Relaxed structures: P63/mmc NiSb(10-11) on P21/c HfO2(111)

4 cells of NiSb(10-11) on 2 of HfO2(111), with [1-210] along [10-1]; the film is strained by +1.7% and −0.2% in the plane and −0.4% along its normal. The learned potential PET-MAD placed the film on the substrate, for up to three pairs of terminations. DFT then relaxed up to 6 Å on each side of the interface, with the rest of the substrate held and the rest of the film rigid, and the same atoms of each slab alone.

The interface (56 Hf, 40 Ni, 112 O and 40 Sb atoms), relaxed in r2SCAN+rVV10:
248
Lattice="4.1785 6.7073 0 -10.3369 6.7073 0 0 0 48" pbc="T T F"
O -1.208 1.411 7.459
O -4.287 8.119 7.459
O -7.187 8.807 7.718
O 0.071 8.807 7.718
O -9.269 6.27 7.771
O -2.011 6.27 7.771
O -5.791 5.434 7.974
O 1.466 5.434 7.974
Hf -3.947 6.417 8.4
Hf 3.311 6.417 8.4
Hf -7.518 6.838 8.468
Hf -0.26 6.838 8.468
Hf -2.227 2.633 8.649
Hf -5.306 9.34 8.649
Hf 1.735 3.395 8.731
Hf -1.344 10.102 8.731
O -0.323 3.401 9.104
O -3.614 4.27 9.056
O -3.402 10.108 9.104
O -6.693 10.977 9.056
O -5.611 7.574 9.583
O 1.647 7.574 9.583
O -8.548 8.248 9.71
O -1.29 8.248 9.71
O -7.802 5.865 10.238
O -0.544 5.865 10.238
O -3.444 6.518 10.436
O 3.813 6.518 10.436
O -5.599 4.09 10.66
O 1.659 4.09 10.66
O -2.209 3.1 10.856
O -5.288 9.808 10.856
Hf -0.353 4.079 11.175
Hf -3.432 10.786 11.175
Hf -3.705 4.56 11.296
Hf -6.784 11.267 11.296
Hf -8.84 7.256 11.452
Hf -1.582 7.256 11.452
Hf -4.972 7.726 11.569
Hf 2.285 7.726 11.569
O -0.002 1.998 11.893
O -3.081 8.706 11.893
O -6.954 7.676 12.086
O 0.303 7.676 12.086
O -1.891 5.281 12.297
O -4.97 11.988 12.297
O -4.714 5.975 12.552
O 2.544 5.975 12.552
O -4.198 3.529 13.007
O -7.277 10.236 13.007
O 0.246 4.245 13.266
O -2.833 10.952 13.266
O -1.958 1.898 13.495
O -5.037 8.605 13.495
O -8.906 7.53 13.675
O -1.648 7.53 13.675
Hf -7.008 8.498 14.037
Hf 0.25 8.498 14.037
Hf -0.057 2.284 14.121
Hf -3.136 8.991 14.121
Hf -5.163 4.954 14.27
Hf 2.095 4.954 14.27
Hf -1.292 5.447 14.354
Hf -4.371 12.154 14.354
O -6.651 6.415 14.716
O 0.607 6.415 14.716
O -3.262 5.34 14.896
O -6.341 12.047 14.896
O 1.792 2.992 15.125
O -1.288 9.7 15.125
O -1.022 3.709 15.384
O -4.101 10.416 15.384
O -0.514 1.234 15.818
O -3.594 7.941 15.818
O -6.407 8.658 16.077
O 0.851 8.658 16.077
O -8.611 6.31 16.306
O -1.353 6.31 16.306
O -5.223 5.235 16.486
O 2.035 5.235 16.486
Hf -3.324 6.203 16.848
Hf -6.403 12.91 16.848
Hf -6.71 6.696 16.932
Hf 0.547 6.696 16.932
Hf -1.479 2.659 17.08
Hf -4.559 9.367 17.08
Hf -7.945 9.86 17.165
Hf -0.687 9.86 17.165
O -2.967 4.12 17.527
O -6.046 10.828 17.527
O 0.421 3.045 17.706
O -2.658 9.753 17.706
O -4.862 7.405 17.936
O 2.396 7.405 17.936
O -7.675 8.122 18.195
O -0.418 8.122 18.195
O -7.168 5.646 18.628
O 0.09 5.646 18.628
O -2.724 6.363 18.887
O -5.803 13.07 18.887
O -4.928 4.016 19.117
O 2.33 4.015 19.117
O -1.539 2.941 19.296
O -4.618 9.648 19.296
Hf 0.359 3.908 19.658
Hf -3.027 4.401 19.743
Hf -2.72 10.616 19.658
Hf -6.106 11.109 19.743
Hf -8.133 7.072 19.891
Hf -0.875 7.072 19.891
Hf -1.182 0.858 19.976
Hf -4.261 7.565 19.976
O 0.716 1.826 20.337
O -2.363 8.533 20.337
O -6.232 7.458 20.517
O 1.026 7.458 20.517
O -1.178 5.11 20.746
O -4.258 11.818 20.746
O -3.992 5.827 21.006
O 3.266 5.827 21.006
O -3.465 3.386 21.465
O -6.542 10.079 21.458
O 0.964 4.07 21.706
O -2.119 10.779 21.709
O -1.242 1.686 21.92
O -4.31 8.369 21.95
O -8.195 7.354 22.115
O -0.928 7.371 22.125
Hf -6.295 8.323 22.455
Hf 0.964 8.347 22.454
Hf 0.638 2.089 22.565
Hf -2.427 8.819 22.571
Hf -4.474 4.818 22.717
Hf 2.78 4.794 22.706
Hf -7.855 5.277 22.812
Hf -0.584 5.274 22.812
O -6.003 6.242 23.165
O 1.274 6.249 23.155
O -2.579 5.319 23.332
O -5.67 11.962 23.348
O -7.819 9.53 23.561
O -0.562 9.575 23.583
O -0.395 3.496 23.75
O -3.484 10.212 23.761
O 0.279 1.079 24.29
O -2.567 1.758 24.436
O -2.686 7.865 24.357
O -5.689 8.447 24.464
O -4.538 5.147 24.907
O 2.689 5.074 24.928
O -0.609 5.919 24.888
O -7.903 5.991 24.888
Hf -2.638 5.998 25.294
Hf 1.242 6.66 25.346
Hf -5.754 12.676 25.301
Hf -6.033 6.629 25.408
Hf -0.771 2.541 25.511
Hf -3.804 9.272 25.542
Hf -4.241 3.022 25.622
Hf -7.255 9.655 25.564
O -2.381 3.934 25.899
O -5.425 10.619 25.917
O 1.095 3.052 26.07
O -2.038 10.035 26.177
O -4.122 7.276 26.262
O 3.122 7.253 26.29
O 0.139 7.958 26.447
O -6.999 7.971 26.581
Ni -5.632 4.281 27.787
Ni 0.692 2.901 27.926
Ni 2.791 6.236 27.903
Ni -3.48 7.704 27.988
Sb -1.312 3.991 28.827
Sb -7.421 5.759 28.775
Sb 0.747 7.309 28.866
Sb -5.274 9.186 28.914
Ni -7.699 8.375 29.104
Ni -3.727 3.14 29.174
Sb -4.122 5.644 29.229
Ni -1.657 6.485 29.171
Ni -5.647 11.757 29.15
Sb 0.195 0.9 29.305
Sb 2.26 4.257 29.272
Sb -1.967 9.067 29.343
Ni -5.944 7.139 30.433
Ni -1.888 2.029 30.48
Ni 0.177 5.376 30.528
Ni -3.84 10.546 30.511
Sb -3.775 3.347 31.702
Sb -1.708 6.711 31.699
Sb -7.891 8.379 31.653
Sb -5.812 11.746 31.687
Ni -0.025 0.923 31.878
Ni 2.066 4.275 31.859
Ni -4.171 5.917 31.851
Ni -2.078 9.284 31.901
Sb -0.436 3.475 32.085
Sb -6.614 5.215 32.085
Sb 1.657 6.839 32.076
Sb -4.541 8.548 32.065
Ni -2.349 4.776 33.287
Ni -8.562 6.453 33.287
Ni -0.26 8.13 33.287
Ni -6.473 9.807 33.287
Sb -0.178 1.019 34.463
Sb 1.911 4.373 34.463
Sb -4.302 6.05 34.463
Sb -2.212 9.403 34.463
Ni -0.557 3.614 34.693
Ni -6.77 5.29 34.693
Ni 1.532 6.967 34.693
Ni -4.681 8.644 34.693
Sb -3.026 2.854 34.921
Sb -0.937 6.208 34.921
Sb -7.15 7.884 34.921
Sb -5.061 11.238 34.921
Ni 1.238 2.452 36.069
Ni -4.975 4.129 36.069
Ni 3.327 5.806 36.069
Ni -2.886 7.483 36.069
Sb -0.697 3.72 37.313
Sb -6.91 5.397 37.313
Sb 1.392 7.074 37.313
Sb -4.821 8.751 37.313
Ni -3.185 2.974 37.504
Ni -1.096 6.328 37.504
Ni -7.309 8.005 37.504
Ni -5.22 11.358 37.504
Sb -3.548 5.553 37.672
Sb -9.761 7.229 37.672
Sb -1.459 8.906 37.672
Sb -7.672 10.583 37.672
Ni -1.391 1.812 38.902
Ni 0.698 5.165 38.902
Ni -5.515 6.842 38.902
Ni -3.425 10.196 38.902
Sb -3.353 3.136 40.118
Ni -3.645 5.654 40.105
Sb -1.264 6.49 40.118
Ni -9.858 7.331 40.105
Sb -7.477 8.167 40.118
Ni -1.556 9.008 40.105
Ni -7.769 10.684 40.105
Sb -5.388 11.52 40.118
Sb 0.152 3.158 40.549
Sb -6.061 4.835 40.549
Sb 2.241 6.512 40.549
Sb -3.972 8.189 40.549

The strained slab of P63/mmc NiSb(10-11) alone (40 Ni and 40 Sb atoms), relaxed in r2SCAN+rVV10:
80
Lattice="4.1785 6.7073 0 -10.3369 6.7073 0 0 0 25.6" pbc="T T F"
Ni 0.625 2.749 6.547
Ni -5.588 4.426 6.547
Ni 2.715 6.102 6.547
Ni -3.498 7.779 6.547
Sb -1.302 4.054 7.254
Sb -7.515 5.731 7.254
Sb 0.787 7.407 7.254
Sb -5.426 9.084 7.254
Ni -3.675 3.218 7.71
Ni -1.585 6.572 7.71
Ni -7.798 8.249 7.71
Ni -5.709 11.602 7.71
Sb 0.105 0.743 7.777
Sb 2.194 4.096 7.777
Sb -4.019 5.773 7.777
Sb -1.93 9.127 7.777
Ni -1.865 2.054 8.98
Ni 0.224 5.407 8.98
Ni -5.989 7.084 8.98
Ni -3.9 10.438 8.98
Sb -3.785 3.32 10.203
Sb -1.696 6.674 10.203
Sb -7.909 8.351 10.203
Sb -5.82 11.705 10.203
Ni -0.048 0.886 10.36
Ni 2.041 4.24 10.36
Ni -4.172 5.917 10.36
Ni -2.083 9.271 10.36
Sb -0.441 3.484 10.558
Sb -6.654 5.161 10.558
Sb 1.649 6.838 10.558
Sb -4.564 8.515 10.558
Ni -2.373 4.755 11.782
Ni -8.586 6.432 11.782
Ni -0.283 8.108 11.782
Ni -6.496 9.785 11.782
Sb -0.201 0.998 12.958
Sb 1.888 4.351 12.958
Sb -4.325 6.028 12.958
Sb -2.236 9.382 12.958
Ni -0.58 3.592 13.187
Ni -6.793 5.269 13.187
Ni 1.509 6.946 13.187
Ni -4.704 8.622 13.187
Sb -3.049 2.832 13.416
Sb -0.96 6.186 13.416
Sb -7.173 7.863 13.416
Sb -5.084 11.216 13.416
Ni 1.214 2.431 14.564
Ni -4.999 4.108 14.564
Ni 3.304 5.784 14.564
Ni -2.909 7.461 14.564
Sb -0.72 3.699 15.807
Sb -6.934 5.376 15.807
Sb 1.369 7.052 15.807
Sb -4.844 8.729 15.807
Ni -3.209 2.953 15.999
Ni -1.119 6.306 15.999
Ni -7.332 7.983 15.999
Ni -5.243 11.337 15.999
Sb -3.571 5.531 16.166
Sb -9.784 7.208 16.166
Sb -1.482 8.884 16.166
Sb -7.695 10.561 16.166
Ni -1.414 1.79 17.396
Ni 0.675 5.144 17.396
Ni -5.538 6.82 17.396
Ni -3.449 10.174 17.396
Sb -3.376 3.115 18.613
Ni -3.669 5.632 18.599
Sb -1.287 6.468 18.613
Ni -9.882 7.309 18.599
Sb -7.5 8.145 18.613
Ni -1.58 8.986 18.599
Ni -7.793 10.663 18.599
Sb -5.411 11.499 18.613
Sb 0.129 3.137 19.043
Sb -6.084 4.814 19.043
Sb 2.218 6.49 19.043
Sb -3.995 8.167 19.043

The interface (56 Hf, 40 Ni, 112 O and 40 Sb atoms), relaxed in r2SCAN+rVV10:
248
Lattice="4.1785 6.7073 0 -10.3369 6.7073 0 0 0 48" pbc="T T F"
O -1.208 1.411 7.316
O -4.287 8.119 7.316
O -9.269 6.27 7.627
O -2.011 6.27 7.627
O -7.187 8.807 7.575
O 0.071 8.807 7.575
O -5.791 5.434 7.831
O 1.466 5.434 7.831
Hf -3.947 6.417 8.257
Hf 3.311 6.417 8.257
Hf -7.518 6.838 8.325
Hf -0.26 6.838 8.325
Hf -2.227 2.633 8.506
Hf -5.306 9.34 8.506
Hf 1.735 3.395 8.588
Hf -1.344 10.102 8.588
O -3.614 4.27 8.912
O -6.693 10.977 8.912
O -0.323 3.401 8.961
O -3.402 10.108 8.961
O -5.611 7.574 9.439
O 1.647 7.574 9.439
O -8.548 8.248 9.566
O -1.29 8.248 9.566
O -7.802 5.865 10.095
O -0.544 5.865 10.095
O -3.444 6.518 10.293
O 3.813 6.518 10.293
O -5.599 4.09 10.516
O 1.659 4.09 10.516
O -2.209 3.1 10.713
O -5.288 9.808 10.713
Hf -0.353 4.079 11.031
Hf -3.432 10.786 11.031
Hf -3.705 4.56 11.152
Hf -6.784 11.267 11.152
Hf -8.84 7.256 11.309
Hf -1.582 7.256 11.309
Hf -4.972 7.726 11.426
Hf 2.285 7.726 11.426
O -0.002 1.998 11.75
O -3.081 8.706 11.75
O -6.954 7.676 11.943
O 0.303 7.676 11.943
O -1.891 5.281 12.153
O -4.97 11.988 12.153
O -4.714 5.975 12.409
O 2.544 5.975 12.409
O -4.198 3.529 12.864
O -7.277 10.236 12.864
O 0.246 4.245 13.123
O -2.833 10.952 13.123
O -1.958 1.898 13.352
O -5.037 8.605 13.352
O -8.906 7.53 13.532
O -1.648 7.53 13.532
Hf -7.008 8.498 13.894
Hf 0.25 8.498 13.894
Hf -0.057 2.284 13.978
Hf -3.136 8.991 13.978
Hf -5.163 4.954 14.126
Hf 2.095 4.954 14.126
Hf -1.292 5.447 14.211
Hf -4.371 12.154 14.211
O -6.651 6.415 14.573
O 0.607 6.415 14.573
O -3.262 5.34 14.752
O -6.341 12.047 14.752
O 1.792 2.992 14.982
O -1.288 9.7 14.982
O -1.022 3.709 15.241
O -4.101 10.416 15.241
O -0.514 1.234 15.674
O -3.594 7.941 15.674
O -6.407 8.658 15.933
O 0.851 8.658 15.933
O -8.611 6.31 16.163
O -1.353 6.31 16.163
O -5.223 5.235 16.342
O 2.035 5.235 16.342
Hf -3.324 6.203 16.704
Hf -6.403 12.91 16.704
Hf -6.71 6.696 16.789
Hf 0.547 6.696 16.789
Hf -1.479 2.659 16.937
Hf -4.559 9.367 16.937
Hf -7.945 9.86 17.021
Hf -0.687 9.86 17.021
O -2.967 4.12 17.383
O -6.046 10.828 17.383
O 0.421 3.045 17.563
O -2.658 9.753 17.563
O -4.862 7.405 17.792
O 2.396 7.405 17.792
O -7.675 8.122 18.051
O -0.418 8.122 18.051
O -7.168 5.646 18.485
O 0.09 5.646 18.485
O -2.724 6.363 18.744
O -5.803 13.07 18.744
O -4.928 4.016 18.973
O 2.33 4.015 18.973
O -1.539 2.941 19.153
O -4.618 9.648 19.153
Hf 0.359 3.908 19.515
Hf -2.72 10.616 19.515
Hf -3.027 4.401 19.599
Hf -6.106 11.109 19.599
Hf -8.133 7.072 19.748
Hf -0.875 7.072 19.748
Hf -1.182 0.858 19.832
Hf -4.261 7.565 19.832
O 0.716 1.826 20.194
O -2.363 8.533 20.194
O -6.232 7.458 20.374
O 1.026 7.458 20.374
O -1.178 5.11 20.603
O -4.258 11.818 20.603
O -3.992 5.827 20.862
O 3.266 5.827 20.862
O -3.487 3.371 21.302
O -6.554 10.079 21.31
O -6.293 4.09 21.557
O 0.961 4.084 21.559
O -1.251 1.714 21.769
O -4.323 8.408 21.784
O -8.188 7.354 21.971
O -0.927 7.354 21.97
Hf -6.295 8.326 22.315
Hf 0.957 8.339 22.299
Hf 0.647 2.096 22.402
Hf -2.435 8.815 22.416
Hf -4.482 4.798 22.568
Hf 2.792 4.792 22.56
Hf -7.834 5.291 22.683
Hf -0.584 5.276 22.666
O -5.962 6.241 23.041
O 1.296 6.244 23.02
O -2.582 5.233 23.197
O -5.653 11.96 23.209
O -7.827 9.537 23.408
O -0.555 9.543 23.419
O -0.374 3.501 23.623
O -3.439 10.237 23.633
O 0.235 1.059 24.078
O -2.749 7.782 24.103
O -2.647 1.737 24.329
O -5.718 8.461 24.321
O -0.616 5.98 24.726
O 2.673 5.048 24.821
O -4.56 5.058 24.829
O -7.87 6.122 24.789
Hf -2.653 5.961 25.139
Hf 1.276 6.622 25.203
Hf -5.722 12.68 25.157
Hf -5.927 6.657 25.301
Hf -0.693 2.5 25.358
Hf -4.205 2.928 25.449
Hf -3.764 9.223 25.401
Hf -7.255 9.691 25.422
O -5.4 10.673 25.712
O -2.344 3.894 25.814
O 1.127 2.885 25.995
O -1.949 9.73 25.97
O -4.04 7.242 26.092
O 3.152 7.221 26.12
O 0.259 7.872 26.477
O -6.695 8.161 26.596
Sb 0.192 4.778 28.328
Sb -6.095 6.091 28.375
Sb -4.045 9.674 28.443
Ni -0.1 7.405 28.483
Ni -6.488 8.71 28.528
Sb -1.795 1.413 28.56
Ni -2.214 3.933 28.715
Sb -6.745 11.335 28.721
Sb -2.506 6.467 28.772
Sb -8.892 7.969 28.845
Ni -4.362 12.198 28.808
Sb -4.641 3.216 28.859
Ni -4.555 7.61 29.918
Ni -0.31 2.782 30.047
Ni 1.704 6.074 29.965
Ni -2.476 10.963 30.049
Sb -0.286 7.332 31.055
Sb -6.497 8.983 31.057
Sb -2.354 3.96 31.186
Sb -8.554 5.641 31.251
Ni -6.815 11.56 31.341
Ni -4.811 3.197 31.425
Ni -2.712 6.528 31.372
Ni -8.935 8.197 31.421
Sb -1.067 0.781 31.59
Sb 1.057 4.175 31.599
Sb -5.205 5.767 31.604
Sb -3.156 9.074 31.596
Ni -3.024 2.015 32.811
Ni -0.909 5.403 32.796
Ni -7.118 7.073 32.809
Ni -5.068 10.375 32.795
Sb -4.97 3.312 33.967
Sb -2.88 6.665 33.967
Sb -9.093 8.342 33.967
Sb -7.004 11.696 33.967
Ni -1.225 0.875 34.197
Ni 0.865 4.229 34.197
Ni -5.348 5.906 34.197
Ni -3.259 9.26 34.197
Sb -1.605 3.469 34.425
Sb -7.818 5.146 34.425
Sb 0.485 6.823 34.425
Sb -5.728 8.5 34.425
Ni -3.556 4.743 35.603
Ni -9.769 6.419 35.603
Ni -1.467 8.096 35.603
Ni -7.68 9.773 35.603
Sb -1.366 0.983 36.8
Sb 0.723 4.337 36.8
Sb -5.49 6.014 36.8
Sb -3.401 9.367 36.8
Ni -1.749 3.577 37.004
Ni -7.962 5.254 37.004
Ni 0.341 6.93 37.004
Ni -5.872 8.607 37.004
Sb -4.227 2.821 37.178
Sb -2.138 6.175 37.178
Sb -8.351 7.852 37.178
Sb -6.262 11.206 37.178
Ni 0.052 2.417 38.397
Ni -6.161 4.094 38.397
Ni 2.141 5.771 38.397
Ni -4.072 7.447 38.397
Sb -1.929 3.727 39.582
Sb -8.142 5.404 39.582
Sb 0.16 7.081 39.582
Sb -6.053 8.758 39.582
Ni -4.364 2.931 39.686
Ni -2.275 6.284 39.686
Ni -8.488 7.961 39.686
Ni -6.399 11.315 39.686
Sb -0.52 0.417 40.123
Sb 1.569 3.77 40.123
Sb -4.644 5.447 40.123
Sb -2.555 8.801 40.123
Ni -2.441 1.714 40.828
Ni -0.351 5.068 40.828
Ni -6.564 6.744 40.828
Ni -4.475 10.098 40.828

The strained slab of P63/mmc NiSb(10-11) alone (40 Ni and 40 Sb atoms), relaxed in r2SCAN+rVV10:
80
Lattice="4.1785 6.7073 0 -10.3369 6.7073 0 0 0 25.6" pbc="T T F"
Sb 0.034 4.596 6.557
Sb -6.179 6.273 6.557
Sb 2.123 7.95 6.557
Sb -4.09 9.627 6.557
Ni -2.358 3.77 7.005
Sb -2.65 6.291 6.975
Ni -0.269 7.124 7.005
Sb -8.863 7.968 6.975
Ni -6.482 8.801 7.005
Sb -0.561 9.645 6.975
Sb -6.774 11.321 6.975
Ni -4.392 12.155 7.005
Ni -0.457 2.556 8.166
Ni 1.633 5.909 8.166
Ni -4.581 7.586 8.166
Ni -2.491 10.94 8.166
Sb -2.404 3.84 9.443
Sb -0.315 7.194 9.443
Sb -6.528 8.87 9.443
Sb -4.439 12.224 9.443
Ni -2.779 6.426 9.598
Ni -8.992 8.103 9.598
Ni -0.689 9.78 9.598
Ni -6.903 11.457 9.598
Sb 0.947 4 9.765
Sb -5.267 5.676 9.765
Sb 3.036 7.353 9.765
Sb -3.177 9.03 9.765
Ni -0.973 5.258 11.046
Ni -7.187 6.935 11.046
Ni 1.116 8.612 11.046
Ni -5.097 10.289 11.046
Sb -2.935 6.545 12.184
Sb -9.148 8.222 12.184
Sb -0.846 9.899 12.184
Sb -7.058 11.575 12.184
Ni 0.81 4.109 12.414
Ni -5.403 5.785 12.414
Ni 2.899 7.462 12.414
Ni -3.314 9.139 12.414
Sb -1.659 3.349 12.643
Sb 0.43 6.703 12.643
Sb -5.783 8.38 12.643
Sb -3.694 11.733 12.643
Ni -3.61 4.622 13.82
Ni -1.521 7.976 13.82
Ni -7.734 9.653 13.82
Ni -5.645 13.006 13.82
Sb 0.669 4.216 15.017
Sb -5.544 5.893 15.017
Sb 2.758 7.57 15.017
Sb -3.455 9.247 15.017
Ni -1.803 3.456 15.221
Ni 0.286 6.81 15.221
Ni -5.927 8.487 15.221
Ni -3.838 11.84 15.221
Sb -2.193 6.055 15.395
Sb -8.406 7.731 15.395
Sb -0.103 9.408 15.395
Sb -6.316 11.085 15.395
Ni -0.003 2.296 16.614
Ni 2.086 5.65 16.614
Ni -4.127 7.327 16.614
Ni -2.037 10.681 16.614
Sb -1.984 3.607 17.799
Sb 0.106 6.96 17.799
Sb -6.107 8.637 17.799
Sb -4.018 11.991 17.799
Ni -2.329 6.164 17.903
Ni -8.542 7.841 17.903
Ni -0.24 9.517 17.903
Ni -6.453 11.194 17.903
Sb 1.514 3.65 18.34
Sb -4.699 5.326 18.34
Sb 3.604 7.003 18.34
Sb -2.61 8.68 18.34
Ni -0.406 4.947 19.045
Ni -6.619 6.624 19.045
Ni 1.683 8.301 19.045
Ni -4.53 9.978 19.045
